Relaxed structures: Mo3S3I

One point defect at a time was put into Mo3S3I: Mo vacancy; I vacancy; S interstitial. The perfect cell has 28 atoms. Its lattice was held, and the atoms relaxed.

Mo3S3I (R-3), relaxed in r2SCAN:
{"group": "R-3", "cell": {"a": 9.747, "c": 10.528}, "sites": [["I", "6c", 0, 0, 0.1774], ["Mo", "18f", 0.0108, 0.844, 0.3961], ["S", "18f", 0.0254, 0.7243, 0.593]]}

Mo3S3I (R-3), relaxed in PBEsol:
{"group": "R-3", "cell": {"a": 9.524, "c": 10.424}, "sites": [["I", "6c", 0, 0, 0.177], ["Mo", "18f", 0.0152, 0.8418, 0.3926], ["S", "18f", 0.0265, 0.6352, 0.2573]]}

A neutral Mo vacancy in Mo3S3I (R-3), 28-atom cell, relaxed in r2SCAN:
27
Lattice="0 5.6277 7.0185 4.8737 2.8138 -7.0185 -4.8737 2.8138 -7.0185" pbc="T T T"
I 0.039 5.56 -12.177
Mo -0.92 4.339 -9.867
Mo 1.589 5.551 -9.883
S -1.573 3.291 -7.761
S 2.818 5.389 -7.8
Mo 0.67 4.276 -7.723
Mo -1.618 5.754 -7.705
Mo 0.897 6.949 -7.715
S -1.194 8.098 -7.688
I -0.01 5.605 -5.375
S 3.278 6.114 -4.302
S -1.186 2.537 -4.229
S -2.067 8.25 -4.218
S 2.174 3.083 -2.786
S -3.521 5.064 -2.79
S 1.191 8.747 -2.774
I 0.013 5.636 -1.633
S 1.21 3.119 0.721
Mo -0.891 4.295 0.676
Mo 1.627 5.549 0.683
Mo -0.651 6.982 0.713
S -2.815 5.811 0.776
S 1.622 7.979 0.78
Mo 0.682 4.233 2.834
Mo -1.559 5.704 2.852
Mo 0.908 6.96 2.877
I -0.015 5.607 5.161

A neutral Mo vacancy in Mo3S3I (R-3), 28-atom cell, relaxed in PBEsol:
27
Lattice="0 5.4989 6.9495 4.7621 2.7494 -6.9495 -4.7621 2.7494 -6.9495" pbc="T T T"
I 0.046 5.43 -12.065
Mo -0.927 4.209 -9.813
Mo 1.584 5.386 -9.8
S -1.177 7.972 -7.75
S -1.589 3.211 -7.734
S 2.777 5.225 -7.715
Mo 0.671 4.087 -7.583
Mo -1.622 5.639 -7.568
Mo 0.894 6.801 -7.595
I -0.003 5.49 -5.312
S -1.148 2.537 -4.247
S 3.186 5.976 -4.241
S -2.003 8.024 -4.223
S 2.111 3.072 -2.757
S -3.422 4.958 -2.734
S 1.16 8.482 -2.697
I -0.008 5.49 -1.626
Mo -0.895 4.193 0.644
Mo 1.628 5.377 0.616
Mo -0.666 6.91 0.634
S 1.188 2.983 0.796
S -2.78 5.744 0.798
S 1.621 7.776 0.777
Mo 0.678 4.095 2.852
Mo -1.561 5.616 2.861
Mo 0.933 6.85 2.881
I 0.004 5.507 5.115

A neutral I vacancy in Mo3S3I (R-3), 28-atom cell, relaxed in r2SCAN:
{"group": "R3", "cell": {"a": 9.747, "c": 21.055}, "sites": [["I", "3a", 0, 0, 0.088], ["I", "3a", 0, 0, 0.4112], ["I", "3a", 0, 0, 0.5892], ["Mo", "9b", 0.0126, 0.8473, 0.3015], ["Mo", "9b", 0.0141, 0.8434, 0.8], ["Mo", "9b", 0.1652, 0.0105, 0.1984], ["Mo", "9b", 0.1657, 0.0115, 0.6987], ["S", "9b", 0.0227, 0.7208, 0.2029], ["S", "9b", 0.0265, 0.7243, 0.7031], ["S", "9b", 0.0572, 0.3615, 0.9631], ["S", "9b", 0.0612, 0.3676, 0.4658]]}

A neutral I vacancy in Mo3S3I (R-3), 28-atom cell, relaxed in PBEsol:
{"group": "R3", "cell": {"a": 9.524, "c": 20.849}, "sites": [["I", "3a", 0, 0, 0.088], ["I", "3a", 0, 0, 0.4114], ["I", "3a", 0, 0, 0.5888], ["Mo", "9b", 0.0168, 0.8443, 0.8021], ["Mo", "9b", 0.017, 0.8427, 0.3038], ["Mo", "9b", 0.1715, 0.0144, 0.1969], ["Mo", "9b", 0.1737, 0.0151, 0.6963], ["S", "9b", 0.0258, 0.6389, 0.8711], ["S", "9b", 0.0268, 0.6357, 0.3712], ["S", "9b", 0.0586, 0.3579, 0.9622], ["S", "9b", 0.0591, 0.3599, 0.4631]]}

A neutral S interstitial in Mo3S3I (R-3), 28-atom cell, relaxed in r2SCAN:
29
Lattice="0 5.6277 7.0185 4.8737 2.8138 -7.0185 -4.8737 2.8138 -7.0185" pbc="T T T"
I 0.09 5.559 -12.227
Mo -0.659 6.974 -9.968
Mo -0.898 4.224 -9.948
Mo 1.575 5.497 -9.902
S -1.16 8.14 -7.961
S -1.612 3.276 -7.847
Mo 0.631 4.313 -7.754
S 2.83 5.419 -7.841
Mo -1.566 5.722 -7.77
Mo 0.879 6.939 -7.768
S 1.389 2.95 -5.858
I -0.09 5.824 -5.422
S -1.219 2.516 -4.286
S 3.252 6.076 -4.339
S -2.093 8.158 -4.343
S 2.097 2.987 -2.795
S -3.227 5.116 -2.813
S 1.209 8.708 -2.809
I 0.004 5.588 -1.684
S 2.564 7.454 -0.068
Mo -0.846 4.336 0.65
Mo 1.652 5.408 0.581
S 1.215 3.005 0.725
S -2.771 5.876 0.728
Mo -0.649 7.027 0.657
Mo 0.675 4.155 2.797
Mo -1.512 5.695 2.797
Mo 0.875 6.935 2.846
I 0.097 5.619 5.077

A neutral S interstitial in Mo3S3I (R-3), 28-atom cell, relaxed in PBEsol:
29
Lattice="0 5.4989 6.9495 4.7621 2.7494 -6.9495 -4.7621 2.7494 -6.9495" pbc="T T T"
I 0.105 5.44 -12.105
Mo -0.923 4.142 -9.889
Mo -0.647 6.875 -9.902
Mo 1.596 5.338 -9.842
S -1.107 7.983 -7.889
S -1.626 3.196 -7.802
S 2.794 5.225 -7.779
Mo -1.569 5.612 -7.662
Mo 0.621 4.136 -7.646
Mo 0.908 6.79 -7.649
S 1.407 2.867 -5.771
I -0.093 5.666 -5.359
S -1.166 2.502 -4.27
S 3.129 5.948 -4.306
S -2.015 7.945 -4.329
S -3.111 4.989 -2.762
S 1.139 8.454 -2.752
S 2.009 2.988 -2.741
I -0.015 5.48 -1.663
S 2.615 7.303 -0.099
Mo -0.882 4.202 0.606
Mo 1.61 5.293 0.556
Mo -0.639 6.924 0.611
S 1.149 2.894 0.723
S -2.745 5.782 0.741
Mo 0.667 4.009 2.793
Mo -1.548 5.596 2.814
Mo 0.903 6.785 2.847
I 0.104 5.483 5.027
